Relaxed surfaces of BPt3 (Cm)

Miller indices refer to the conventional cell with roughly a = 4.8 Å, b = 8.4 Å, c = 5.4 Å, beta = 107.5°. A slab's termination, or an adsorbate's site, needn't be the most stable one. Unless it was free, the lattice is the bulk crystal's, which may come from another functional.

A (001) slab (4 B and 12 Pt atoms), relaxed in r2SCAN with the first 8 atoms held:
16
Lattice="4.853 0 0 -2.4129 4.2107 0 0 0 22.4332" pbc="T T F"
Pt 1.639 0.004 5.804
Pt -0.812 1.424 5.804
Pt 1.614 2.786 5.826
B 2.436 1.391 7.252
B -0.005 2.805 7.252
Pt 4.042 1.393 8.721
Pt -0.8 4.2 8.721
Pt 1.632 2.816 8.755
Pt 3.269 0.076 11.182
Pt 0.849 1.465 11.182
Pt -1.56 2.874 11.182
B 1.621 0.041 12.667
B -0.771 1.426 12.667
Pt 3.235 0.041 14.101
Pt 0.817 1.41 14.114
Pt -1.573 2.827 14.101

A (001) slab with S added as an adsorbate (12 B, 36 Pt and 1 S atoms), relaxed in r2SCAN with the first 24 atoms held:
49
Lattice="-7.2659 4.2107 0 -0.0273 -8.4214 0 0 0 22.4332" pbc="T T F"
Pt -1.602 -5.598 5.836
Pt -4.061 -4.173 5.836
Pt -6.479 -2.805 5.823
Pt -1.626 -2.805 5.823
Pt -4.015 -1.387 5.836
Pt -6.473 0.038 5.836
Pt -1.62 0.038 5.836
Pt -4.039 1.405 5.823
Pt -6.427 2.824 5.836
B -0.801 -7.001 7.271
B -5.676 -4.176 7.271
B -0.823 -4.176 7.271
B -3.214 -2.791 7.271
B -3.236 0.035 7.271
B -5.627 1.42 7.271
Pt -1.605 -5.557 8.751
Pt -4.024 -4.155 8.751
Pt -6.443 -2.744 8.755
Pt -1.59 -2.744 8.755
Pt -4.018 -1.346 8.751
Pt -6.437 0.055 8.751
Pt -1.583 0.055 8.751
Pt -4.003 1.466 8.755
Pt -6.431 2.864 8.751
Pt -3.252 -5.612 11.16
Pt -0.806 -4.206 11.173
Pt -3.249 -2.791 11.173
Pt -5.662 -1.396 11.187
Pt -3.225 0.001 11.209
Pt -5.661 1.413 11.209
Pt -0.84 -6.997 11.268
Pt -5.653 -4.207 11.268
Pt -0.817 -1.409 11.253
B -4.816 -2.773 12.675
B -2.478 -1.426 12.688
B -7.277 -1.346 12.675
B -7.272 1.352 12.688
B -2.474 1.392 12.678
B -4.828 2.757 12.678
Pt -0.84 -7.025 14.116
Pt -3.269 -5.642 14.102
Pt -5.677 -4.222 14.116
Pt -0.818 -4.223 14.124
Pt -3.257 -2.81 14.124
Pt -5.664 -1.399 14.114
Pt -3.255 -0.017 14.129
Pt -5.662 1.378 14.129
Pt -0.833 -1.438 14.157
S -7.284 -4.195 15.821

A (001) slab with S added as an adsorbate (12 B, 36 Pt and 1 S atoms), relaxed in r2SCAN with the first 24 atoms held:
49
Lattice="-7.2659 4.2107 0 -0.0273 -8.4214 0 0 0 22.4332" pbc="T T F"
Pt -0.839 -6.997 5.804
Pt -3.266 -5.636 5.826
Pt -5.654 -4.207 5.804
Pt -0.801 -4.207 5.804
Pt -3.252 -2.787 5.804
Pt -5.679 -1.425 5.826
Pt -0.826 -1.425 5.826
Pt -3.214 0.004 5.804
Pt -5.665 1.424 5.804
B -0.032 -5.616 7.252
B -4.857 -2.82 7.252
B -2.445 -1.405 7.252
B -7.27 1.391 7.252
B -2.417 1.391 7.252
B -4.858 2.805 7.252
Pt -0.838 -7.028 8.721
Pt -5.681 -4.222 8.721
Pt -0.828 -4.222 8.721
Pt -3.251 -2.817 8.721
Pt -3.241 -0.011 8.721
Pt -5.664 1.393 8.721
Pt -3.249 -5.606 8.755
Pt -5.661 -1.395 8.755
Pt -0.808 -1.395 8.755
Pt -4.02 1.438 11.143
Pt -1.597 -5.562 11.151
Pt -4.032 -4.151 11.151
Pt -6.457 -2.768 11.175
Pt -1.606 -2.772 11.235
Pt -4.012 -1.359 11.177
Pt -6.45 0.054 11.177
Pt -1.605 0.068 11.241
Pt -6.409 2.852 11.241
B -0.792 -6.954 12.66
B -0.823 -4.232 12.668
B -5.64 -4.145 12.66
B -3.262 -2.818 12.668
B -3.293 0.031 12.658
B -5.602 1.369 12.658
Pt -1.618 -5.609 14.099
Pt -4.062 -4.193 14.099
Pt -6.464 -2.78 14.105
Pt -1.631 -2.815 14.126
Pt -4.051 -1.399 14.091
Pt -6.466 0 14.091
Pt -1.62 0.024 14.097
Pt -4.039 1.404 14.101
Pt -6.44 2.817 14.097
S -0.793 -1.368 15.798
